Relaxed structures from a DFT study of interstitial H near the interface of SiO2 on Si(001) (model 2)

They can include metastable forms and reference structures, such as a clean host or a free molecule. Learned potentials proposed many of the starting structures, and made any amorphous part.

A periodic cell (H7O84Si167, charge +1), relaxed in r2SCAN:
258
Lattice="12.1738 0 0 0 12.1738 0 0.0833 -0.0539 29.9199" pbc="T T T"
H 12.109 8.173 0.042
Si 9.06 6.959 0.208
Si 7.032 10.76 0.578
Si 4.1 5.25 0.672
O 7.838 7.937 0.66
Si 0.933 0.403 0.832
O 8.599 5.571 0.901
O 3.837 6.805 1.039
H 3.518 1.243 1.101
Si 10.055 3.009 1.085
Si 11.159 7.755 1.091
O 2.045 11.417 1.143
Si 4.9 1.774 1.229
Si 0.018 4.096 1.221
Si 10.906 11.644 1.268
O 2.985 9.101 1.874
Si 7.31 8.833 1.954
Si 6.132 0.069 2.23
Si 8.728 4.596 2.218
Si 1.131 2.336 2.3
Si 4.73 3.77 2.38
Si 3.531 7.649 2.411
Si 9.913 1.155 2.481
Si 12.052 6.068 2.462
Si 10.99 9.652 2.467
Si 2.509 10.56 2.461
Si 6.739 4.277 3.533
Si 5.577 7.995 3.506
Si 7.926 0.665 3.643
Si 9.029 9.186 3.625
Si 4.342 11.496 3.625
Si 2.95 3.007 3.686
Si 1.791 6.676 3.705
Si 10.265 5.459 3.813
Si 0.632 10.22 3.832
Si 11.641 1.813 3.876
Si 6.125 6.125 4.899
Si 3.671 1.165 4.982
Si 7.303 2.482 4.993
Si 9.634 7.346 5.046
Si 4.933 9.71 5.019
Si 8.486 10.993 5.02
Si 2.384 4.84 5.055
Si 0.043 12.106 5.13
Si 10.964 3.658 5.155
Si 1.216 8.428 5.172
Si 4.286 5.478 6.311
Si 1.887 0.563 6.422
Si 5.482 1.83 6.353
Si 9.107 3.035 6.428
Si 7.852 6.702 6.407
Si 11.495 7.885 6.435
Si 3.097 9.091 6.406
Si 6.7 10.357 6.407
Si 10.33 11.539 6.405
Si 0.609 4.27 6.487
Si 6.091 0.01 7.74
Si 4.876 3.658 7.72
Si 3.675 7.269 7.748
Si 9.733 1.192 7.764
Si 1.243 2.399 7.774
Si 8.495 4.872 7.768
Si 12.136 6.087 7.821
Si 7.275 8.529 7.771
Si 10.932 9.726 7.782
Si 2.478 10.918 7.777
Si 7.916 0.582 9.113
Si 11.578 1.776 9.121
Si 3.061 3.036 9.118
Si 6.683 4.247 9.128
Si 1.828 6.712 9.123
Si 5.46 7.914 9.134
Si 9.104 9.117 9.128
Si 0.616 10.33 9.116
Si 4.288 11.57 9.123
Si 10.313 5.459 9.158
Si 3.663 1.202 10.494
Si 7.284 2.387 10.468
Si 10.938 3.597 10.467
Si 2.437 4.872 10.46
Si 6.094 6.097 10.479
Si 9.721 7.314 10.494
Si 1.221 8.532 10.508
Si 4.866 9.754 10.493
Si 8.522 10.943 10.493
Si 12.19 12.131 10.512
Si 9.112 2.957 11.817
Si 0.596 4.247 11.791
Si 4.269 5.479 11.819
Si 6.692 10.364 11.845
Si 1.855 0.563 11.876
Si 5.48 1.789 11.869
Si 7.905 6.726 11.855
Si 11.541 7.935 11.855
Si 3.039 9.182 11.867
Si 10.359 11.5 11.873
Si 1.245 2.438 13.14
Si 8.494 4.82 13.096
Si 12.118 6.067 13.133
Si 3.682 7.332 13.143
Si 9.708 1.132 13.213
Si 4.899 3.655 13.178
Si 7.346 8.596 13.222
Si 10.976 9.717 13.324
Si 2.426 10.941 13.349
Si 6.03 12.123 13.264
Si 1.796 6.734 14.382
Si 11.595 1.791 14.451
Si 3.077 3.035 14.501
Si 6.736 4.262 14.534
Si 10.265 5.423 14.467
Si 5.513 7.952 14.513
Si 7.866 0.514 14.6
Si 9.132 9.157 14.705
Si 4.263 11.497 14.749
Si 0.595 10.341 14.766
Si 2.536 4.977 15.694
Si 10.967 3.596 15.778
Si 6.347 6.197 15.821
Si 7.393 2.437 15.858
Si 9.396 7.106 15.875
Si 12.147 0.137 16.015
Si 3.663 1.278 15.959
Si 1.153 8.345 15.976
Si 4.852 9.565 16.114
Si 8.486 10.977 16.155
O 7.861 6.651 16.443
Si 0.603 4.481 16.953
Si 4.215 6.027 17.035
Si 11.481 7.283 17.131
Si 10.099 0.267 17.247
Si 5.556 1.981 17.2
Si 9.349 2.596 17.184
Si 1.792 0.903 17.34
Si 3.205 8.22 17.291
Si 6.744 9.95 17.538
O 12.118 5.85 17.61
O 5.301 3.322 18.088
H 2.158 11.95 18.237
O 6.006 0.842 18.264
Si 1.45 2.988 18.504
O 11.329 8.085 18.533
O 9.139 3.366 18.648
Si 4.252 4.391 18.702
O 3.001 8.539 18.903
O 2.873 3.597 19.048
Si 6.019 11.595 19.016
O 9.872 10.154 19.197
Si 7.269 8.38 19.339
O 8.82 7.826 19.422
Si 10.473 11.643 19.402
O 6.239 7.11 19.489
Si 10.223 8.631 19.55
O 4.526 11.347 19.626
O 0.459 2.888 19.79
O 12.045 11.641 19.87
O 4.862 4.922 20.107
Si 8.899 3.209 20.242
O 7.049 11.695 20.273
O 7.88 1.986 20.51
Si 2.935 8.322 20.503
Si 5.368 6.355 20.645
H 7.048 9.188 20.563
O 9.641 0.075 20.662
O 2.317 0.009 20.819
O 1.435 7.902 20.947
Si 8.11 0.472 21.024
O 10.301 2.887 20.98
O 8.242 4.508 20.968
O 4.063 7.26 21.006
O 10.952 8.637 20.988
Si 3.646 11.255 20.965
Si 11.885 2.725 21.199
O 3.238 9.723 21.248
Si 0.736 12.08 21.174
Si 12.182 7.873 21.705
O 0.145 1.279 21.782
O 11.713 6.333 21.786
O 6.302 6.004 21.937
O 4.549 11.72 22.229
O 0.141 3.813 22.3
Si 7.339 4.799 22.29
O 0.647 10.957 22.317
H 7.925 0.354 22.476
O 6.586 3.423 22.741
Si 12.007 5.251 22.935
O 0.097 8.584 23.18
Si 12.187 10.156 23.54
O 8.237 5.231 23.578
Si 4.594 0.053 23.743
O 4.936 1.613 23.749
O 1.142 5.766 23.715
O 10.689 10.71 23.803
O 10.814 5.268 24.009
Si 6.112 2.662 24.084
O 3.126 11.916 24.401
Si 9.414 4.784 24.603
O 9.517 3.167 24.728
O 5.656 11.425 24.659
O 7.301 1.835 24.825
O 8.165 10.579 24.768
O 0.965 10.419 24.863
O 3.236 5.213 24.998
O 5.579 6.38 24.977
O 6.11 8.945 25.009
Si 9.688 11.067 25.024
O 5.506 3.762 25.088
O 9.611 0.507 25.216
Si 1.649 5.381 25.18
H 4.095 9.494 25.182
Si 8.806 1.904 25.437
Si 6.694 10.427 25.377
Si 2.32 11.034 25.446
Si 4.734 5.097 25.504
O 1.002 3.949 25.617
O 3.395 9.706 25.836
Si 6.034 7.602 25.913
O 9.198 5.477 26.058
O 1.293 6.619 26.179
O 10.26 10.161 26.23
O 2.941 2.4 26.585
O 7.403 7.305 26.689
O 0.509 1.497 26.788
Si 1.407 2.879 26.775
O 2.156 11.641 26.908
O 8.753 2.216 27.017
O 4.834 7.888 26.988
O 6.653 10.556 27.003
O 4.704 5.164 27.119
H 3.663 2.668 27.166
Si 8.285 6.055 27.26
Si 3.749 8.964 27.421
O 11.967 8.469 27.471
Si 1.043 7.411 27.569
Si 11.086 9.851 27.573
Si 0.901 0.188 27.687
O 7.28 4.867 27.727
O 11.998 11.174 27.823
O 2.35 8.374 27.878
O 5.445 2.933 28.075
O 1.143 3.659 28.148
Si 5.762 4.527 28.156
O 5.493 0.315 28.274
O 4.406 10.091 28.34
Si 5.854 10.904 28.407
O 9.274 0.142 28.491
Si 8.874 1.714 28.536
O 9.145 6.622 28.508
O 0.943 6.264 28.711
O 9.981 9.779 28.771
Si 5.861 1.697 29.059
O 1.278 0.706 29.164
O 7.457 1.823 29.301
Si 1.315 4.764 29.301
O 9.883 2.642 29.387
O 5.488 5.145 29.61
Si 9.387 11.098 29.6
O 2.891 4.708 29.732

A periodic cell (H7O84Si167, charge +1), relaxed in r2SCAN:
258
Lattice="12.1738 0 0 0 12.1738 0 0.0833 -0.0539 29.9199" pbc="T T T"
H 12.092 8.186 0.022
Si 9.061 6.946 0.212
Si 7.038 10.754 0.568
Si 4.111 5.264 0.671
O 7.848 7.941 0.651
Si 0.938 0.419 0.831
O 8.588 5.575 0.926
O 3.894 6.821 1.049
H 3.523 1.238 1.117
Si 10.053 3.009 1.089
Si 11.16 7.755 1.086
O 2.049 11.428 1.13
Si 4.908 1.769 1.223
Si 0.015 4.094 1.222
Si 10.915 11.648 1.265
Si 7.321 8.835 1.947
O 2.994 9.109 1.871
Si 6.146 0.067 2.223
Si 8.731 4.592 2.233
Si 1.138 2.343 2.304
Si 4.738 3.769 2.37
Si 3.551 7.662 2.41
Si 2.518 10.571 2.448
Si 9.92 1.155 2.483
Si 12.062 6.072 2.456
Si 10.999 9.654 2.463
Si 6.741 4.275 3.538
Si 5.592 8.005 3.511
Si 7.933 0.665 3.643
Si 9.039 9.187 3.62
Si 4.353 11.5 3.618
Si 2.963 3.011 3.684
Si 1.806 6.681 3.695
Si 10.278 5.462 3.814
Si 0.644 10.226 3.823
Si 11.649 1.815 3.877
Si 6.135 6.129 4.899
Si 3.682 1.168 4.978
Si 7.312 2.482 4.995
Si 9.646 7.35 5.045
Si 4.944 9.719 5.019
Si 8.497 10.993 5.018
Si 2.396 4.846 5.051
Si 0.054 12.107 5.128
Si 10.976 3.661 5.156
Si 1.229 8.432 5.163
Si 4.296 5.482 6.309
Si 1.899 0.565 6.418
Si 5.492 1.831 6.353
Si 9.118 3.037 6.426
Si 7.863 6.704 6.405
Si 11.509 7.888 6.43
Si 3.109 9.095 6.403
Si 6.711 10.361 6.407
Si 10.341 11.54 6.402
Si 0.623 4.273 6.484
Si 6.103 0.013 7.74
Si 4.888 3.661 7.718
Si 3.687 7.273 7.746
Si 9.745 1.195 7.76
Si 1.257 2.401 7.77
Si 8.507 4.875 7.766
Si 12.149 6.09 7.817
Si 7.286 8.532 7.769
Si 10.944 9.728 7.78
Si 2.49 10.921 7.774
Si 7.929 0.585 9.111
Si 11.591 1.778 9.116
Si 3.075 3.038 9.116
Si 6.695 4.249 9.126
Si 1.841 6.713 9.121
Si 5.472 7.917 9.133
Si 9.116 9.119 9.125
Si 0.628 10.332 9.113
Si 4.3 11.572 9.121
Si 10.326 5.461 9.155
Si 3.677 1.203 10.493
Si 7.297 2.389 10.466
Si 10.952 3.598 10.463
Si 2.45 4.873 10.458
Si 6.108 6.099 10.476
Si 9.734 7.316 10.491
Si 1.233 8.534 10.505
Si 4.879 9.757 10.491
Si 8.535 10.946 10.49
Si 0.029 12.133 10.509
Si 9.126 2.959 11.814
Si 0.609 4.247 11.787
Si 4.284 5.479 11.816
Si 6.706 10.367 11.843
Si 1.867 0.565 11.873
Si 5.495 1.79 11.869
Si 7.919 6.728 11.853
Si 11.553 7.937 11.852
Si 3.053 9.184 11.864
Si 10.372 11.503 11.87
Si 1.257 2.438 13.139
Si 8.507 4.821 13.093
Si 12.13 6.067 13.127
Si 3.698 7.333 13.137
Si 9.722 1.134 13.211
Si 4.913 3.655 13.178
Si 7.361 8.599 13.219
Si 10.989 9.72 13.32
Si 2.44 10.943 13.345
Si 6.047 12.125 13.267
Si 1.811 6.733 14.372
Si 11.607 1.794 14.452
Si 3.09 3.035 14.498
Si 6.752 4.26 14.533
Si 10.278 5.423 14.463
Si 5.527 7.953 14.508
Si 7.885 0.515 14.604
Si 9.148 9.161 14.703
Si 4.276 11.499 14.746
Si 0.609 10.344 14.761
Si 2.549 4.978 15.688
Si 10.978 3.599 15.779
Si 6.363 6.198 15.815
Si 7.411 2.437 15.863
Si 9.41 7.108 15.867
Si 12.162 0.14 16.015
Si 3.678 1.28 15.959
Si 1.168 8.345 15.962
Si 4.867 9.565 16.108
Si 8.508 10.979 16.161
O 7.876 6.653 16.439
Si 0.615 4.488 16.948
Si 4.23 6.026 17.026
Si 11.497 7.287 17.116
Si 5.57 1.981 17.202
Si 9.365 2.6 17.193
Si 10.125 0.27 17.265
Si 1.804 0.909 17.338
Si 3.219 8.216 17.275
Si 6.759 9.948 17.532
O 12.133 5.858 17.609
O 5.315 3.323 18.088
H 2.159 11.958 18.243
O 6.012 0.842 18.269
Si 1.46 2.997 18.499
O 11.344 8.102 18.514
O 9.153 3.373 18.656
Si 4.264 4.394 18.696
O 3.003 8.525 18.887
O 2.885 3.6 19.042
Si 6.036 11.591 19.012
O 9.873 10.161 19.202
Si 7.28 8.377 19.332
O 8.834 7.82 19.399
Si 10.492 11.64 19.429
O 6.254 7.108 19.493
Si 10.229 8.634 19.526
O 4.545 11.327 19.619
O 0.47 2.908 19.789
O 12.057 11.589 19.942
O 4.867 4.925 20.103
Si 8.908 3.213 20.249
O 7.069 11.691 20.267
O 7.9 1.98 20.509
Si 2.941 8.313 20.485
Si 5.378 6.353 20.648
H 7.077 9.186 20.558
O 9.657 0.069 20.688
O 2.347 0.028 20.81
O 1.441 7.872 20.927
Si 8.119 0.468 21.031
O 10.314 2.902 20.988
O 8.239 4.5 20.98
O 4.074 7.266 20.997
O 10.963 8.638 20.967
Si 3.661 11.245 20.956
Si 11.899 2.749 21.199
O 3.199 9.726 21.218
Si 0.778 12.11 21.19
Si 12.184 7.846 21.662
O 0.166 1.302 21.777
O 11.697 6.321 21.775
O 6.301 5.992 21.941
O 4.563 11.683 22.223
O 0.163 3.825 22.31
Si 7.329 4.783 22.302
O 0.749 11.047 22.42
H 7.922 0.351 22.48
O 6.574 3.404 22.744
Si 12.007 5.258 22.944
O 0.091 8.597 23.135
Si 12.147 10.158 23.458
O 8.23 5.214 23.588
Si 4.601 -0.008 23.748
O 1.129 5.819 23.715
O 4.94 1.558 23.753
O 10.698 10.74 23.787
O 10.806 5.278 24.004
Si 6.098 2.631 24.084
O 3.11 11.854 24.383
Si 9.414 4.776 24.608
O 9.533 3.16 24.715
O 5.671 11.388 24.659
O 7.309 1.833 24.826
O 8.186 10.625 24.78
O 0.981 10.267 24.925
O 3.241 5.242 24.98
O 5.624 6.342 24.972
O 6.289 8.878 24.965
Si 9.696 11.097 25.031
O 5.465 3.727 25.076
O 9.655 0.531 25.218
Si 1.662 5.433 25.174
Si 8.813 1.911 25.436
Si 6.706 10.383 25.371
Si 4.74 5.091 25.493
H 0.734 9.528 25.521
O 0.984 4.017 25.617
Si 2.499 10.978 25.554
Si 6.067 7.588 25.895
O 3.328 9.675 25.945
O 9.212 5.442 26.073
O 1.317 6.678 26.172
O 10.337 10.172 26.194
O 2.912 2.426 26.528
O 7.42 7.26 26.707
O 0.452 1.58 26.799
Si 1.393 2.932 26.758
O 2.114 11.761 26.875
O 8.761 2.218 27.016
O 4.888 7.879 26.971
O 6.669 10.53 26.997
H 3.645 2.663 27.109
O 4.697 5.137 27.109
Si 8.287 6.016 27.272
O 12.093 8.579 27.398
Si 3.774 8.956 27.364
Si 1.112 7.426 27.599
Si 11.113 9.899 27.582
Si 0.876 0.275 27.684
O 7.283 4.821 27.731
O 11.986 11.245 27.817
O 2.45 8.272 27.979
O 5.428 2.907 28.065
O 1.182 3.689 28.147
Si 5.755 4.502 28.144
O 5.496 0.287 28.267
O 4.437 10.045 28.358
Si 5.856 10.87 28.394
O 9.278 0.142 28.488
Si 8.87 1.713 28.535
O 9.158 6.577 28.52
O 0.879 6.265 28.703
O 10.002 9.786 28.756
Si 5.854 1.673 29.045
O 1.268 0.757 29.168
O 7.45 1.813 29.291
Si 1.303 4.785 29.31
O 9.875 2.641 29.392
O 5.484 5.123 29.598
Si 9.389 11.101 29.602
O 2.872 4.766 29.757

A periodic cell (H7O84Si167, charge -1), relaxed in r2SCAN:
258
Lattice="12.1738 0 0 0 12.1738 0 0.0833 -0.0539 29.9199" pbc="T T T"
H 12.142 8.201 0.081
Si 9.083 6.943 0.202
Si 6.948 10.726 0.452
O 7.873 7.94 0.643
Si 4.1 5.23 0.666
Si 0.908 0.392 0.806
O 8.601 5.586 0.948
H 3.512 1.235 1.131
Si 10.041 3.004 1.096
O 3.841 6.776 1.065
Si 11.17 7.756 1.093
Si 4.903 1.756 1.196
Si 0.013 4.087 1.213
O 2.019 11.415 1.151
Si 10.876 11.631 1.246
Si 7.302 8.858 1.895
O 2.966 9.088 1.901
Si 6.134 0.031 2.172
Si 8.724 4.591 2.24
Si 1.115 2.322 2.292
Si 4.726 3.743 2.369
Si 3.528 7.638 2.412
Si 9.906 1.14 2.482
Si 12.045 6.059 2.462
Si 10.977 9.653 2.467
Si 2.498 10.557 2.453
Si 6.723 4.267 3.536
Si 5.585 7.996 3.489
Si 7.903 0.65 3.616
Si 9.007 9.186 3.606
Si 4.347 11.494 3.599
Si 2.942 2.994 3.675
Si 1.784 6.666 3.707
Si 10.266 5.456 3.826
Si 0.621 10.218 3.829
Si 11.632 1.805 3.873
Si 6.116 6.125 4.891
Si 3.666 1.154 4.97
Si 7.296 2.466 4.982
Si 9.623 7.352 5.038
Si 4.928 9.708 5.002
Si 8.475 10.99 5.008
Si 2.381 4.828 5.05
Si 0.036 12.102 5.131
Si 10.962 3.649 5.159
Si 1.209 8.424 5.167
Si 5.475 1.824 6.347
Si 4.28 5.476 6.307
Si 1.884 0.558 6.418
Si 9.098 3.027 6.423
Si 7.844 6.7 6.401
Si 11.487 7.885 6.431
Si 3.094 9.09 6.398
Si 6.69 10.355 6.399
Si 10.319 11.536 6.4
Si 0.607 4.265 6.487
Si 6.085 0.007 7.738
Si 4.873 3.655 7.716
Si 3.67 7.269 7.745
Si 9.728 1.189 7.763
Si 1.242 2.394 7.773
Si 8.49 4.869 7.762
Si 12.132 6.086 7.817
Si 7.269 8.529 7.767
Si 10.926 9.727 7.781
Si 2.474 10.915 7.775
Si 7.91 0.581 9.113
Si 11.575 1.775 9.121
Si 3.059 3.036 9.118
Si 6.679 4.247 9.126
Si 1.823 6.713 9.122
Si 5.455 7.916 9.134
Si 9.098 9.118 9.127
Si 0.611 10.331 9.116
Si 4.283 11.57 9.124
Si 10.309 5.458 9.155
Si 3.66 1.203 10.498
Si 7.281 2.389 10.469
Si 10.937 3.597 10.468
Si 2.434 4.873 10.46
Si 6.092 6.098 10.479
Si 9.72 7.315 10.492
Si 1.217 8.534 10.51
Si 4.863 9.756 10.496
Si 8.519 10.944 10.495
Si 12.187 12.132 10.516
Si 9.11 2.96 11.819
Si 0.594 4.249 11.795
Si 4.267 5.483 11.82
Si 6.69 10.368 11.85
Si 1.851 0.567 11.883
Si 5.478 1.792 11.873
Si 7.905 6.731 11.855
Si 11.538 7.937 11.86
Si 3.036 9.187 11.872
Si 10.356 11.504 11.878
Si 8.498 4.827 13.097
Si 12.119 6.071 13.14
Si 3.683 7.337 13.147
Si 9.704 1.137 13.22
Si 1.241 2.442 13.151
Si 4.897 3.659 13.182
Si 7.347 8.6 13.227
Si 10.975 9.721 13.331
Si 6.031 12.129 13.272
Si 2.425 10.946 13.358
Si 1.8 6.739 14.389
Si 11.589 1.798 14.464
Si 3.077 3.041 14.51
Si 6.737 4.273 14.532
Si 10.267 5.427 14.475
Si 5.513 7.96 14.519
Si 7.864 0.523 14.613
Si 9.13 9.168 14.714
Si 0.593 10.349 14.777
Si 4.266 11.502 14.759
Si 2.539 4.984 15.705
Si 10.963 3.603 15.796
Si 6.348 6.204 15.825
Si 7.398 2.458 15.862
Si 9.399 7.115 15.88
Si 12.139 0.148 16.031
Si 3.667 1.285 15.97
Si 1.161 8.351 15.983
Si 4.862 9.57 16.126
Si 8.482 10.987 16.172
O 7.864 6.653 16.443
Si 0.606 4.488 16.965
Si 4.22 6.03 17.049
Si 11.486 7.296 17.138
Si 5.566 1.997 17.206
Si 9.344 2.61 17.215
Si 10.093 0.276 17.273
Si 1.793 0.912 17.346
Si 3.216 8.228 17.307
O 12.119 5.86 17.615
Si 6.749 9.953 17.562
O 5.299 3.323 18.113
O 6.067 0.847 18.231
H 2.151 11.95 18.232
Si 1.454 2.995 18.519
O 11.336 8.114 18.525
O 9.127 3.381 18.672
Si 4.26 4.404 18.728
O 3.023 8.547 18.909
Si 6.021 11.618 19.023
O 2.874 3.615 19.058
O 9.867 10.162 19.212
O 8.846 7.827 19.43
Si 7.294 8.382 19.367
Si 10.46 11.652 19.436
O 6.264 7.116 19.512
Si 10.245 8.644 19.572
O 4.513 11.422 19.59
O 0.45 2.879 19.783
O 12.03 11.663 19.881
O 4.869 4.947 20.123
Si 8.898 3.224 20.279
O 7.047 11.711 20.277
O 7.878 1.999 20.527
Si 2.966 8.365 20.525
H 7.085 9.203 20.581
O 9.622 0.084 20.683
Si 5.389 6.372 20.683
O 2.295 0.038 20.759
O 10.312 2.896 20.986
O 8.252 4.519 21.011
O 4.088 7.29 21.012
O 1.463 7.961 20.956
O 10.984 8.653 20.994
Si 3.649 11.327 20.956
Si 8.093 0.486 21.058
Si 11.897 2.738 21.214
O 3.294 9.778 21.218
Si 0.737 12.088 21.191
Si 12.22 7.916 21.745
O 0.145 1.291 21.791
O 11.77 6.368 21.793
O 6.327 6.017 21.961
O 4.531 11.86 22.181
O 0.184 3.85 22.268
O 0.681 10.952 22.307
Si 7.357 4.811 22.354
H 7.902 0.366 22.503
O 6.596 3.445 22.788
Si 12.058 5.279 22.943
O 0.127 8.62 23.205
O 8.271 5.235 23.628
Si 0.094 10.199 23.603
O 1.177 5.791 23.734
Si 4.585 0.081 23.75
O 4.951 1.649 23.791
O 10.758 10.755 23.816
O 10.837 5.262 23.977
Si 6.109 2.696 24.15
O 3.13 11.995 24.397
O 5.737 11.426 24.496
Si 9.473 4.737 24.615
O 9.57 3.119 24.659
O 8.215 10.663 24.726
O 7.321 1.875 24.866
O 6.362 8.904 24.93
O 1.033 10.473 24.886
O 3.239 5.186 25.027
O 5.634 6.414 25.05
Si 9.732 11.085 25.029
O 5.519 3.821 25.134
O 9.67 0.527 25.246
Si 1.657 5.395 25.218
Si 6.717 10.434 25.296
Si 8.842 1.904 25.438
Si 2.468 10.995 25.496
O 0.987 3.943 25.582
Si 4.74 5.174 25.552
O 3.5 9.833 25.811
Si 6.217 7.649 25.934
O 9.327 5.297 26.126
H 3.454 7.591 26.069
O 10.289 10.162 26.23
O 1.188 6.544 26.253
O 7.683 7.248 26.503
O 2.895 2.409 26.624
O 0.428 1.552 26.828
Si 1.363 2.899 26.77
O 6.646 10.675 26.91
O 2.149 11.775 26.873
O 8.8 2.251 27.016
Si 3.773 8.708 27.043
H 3.621 2.743 27.161
O 4.678 5.184 27.171
Si 8.377 6.001 27.235
O 5.335 8.044 27.211
O 11.984 8.472 27.511
Si 1.107 7.44 27.613
Si 11.124 9.853 27.572
Si 0.899 0.214 27.66
O 7.283 4.897 27.728
O 12 11.192 27.847
O 2.394 8.344 27.954
O 5.463 2.937 28.06
O 1.11 3.719 28.128
Si 5.77 4.537 28.154
O 4.316 9.987 28.175
Si 5.667 10.825 28.239
O 5.379 0.282 28.269
O 9.31 0.147 28.481
Si 8.863 1.702 28.52
O 9.2 6.55 28.527
O 0.927 6.296 28.79
O 9.992 9.772 28.764
Si 5.825 1.652 28.998
O 1.246 0.735 29.166
O 7.427 1.742 29.25
Si 1.307 4.793 29.295
O 9.824 2.648 29.416
O 5.504 5.101 29.64
Si 9.351 11.076 29.561
O 2.879 4.683 29.758
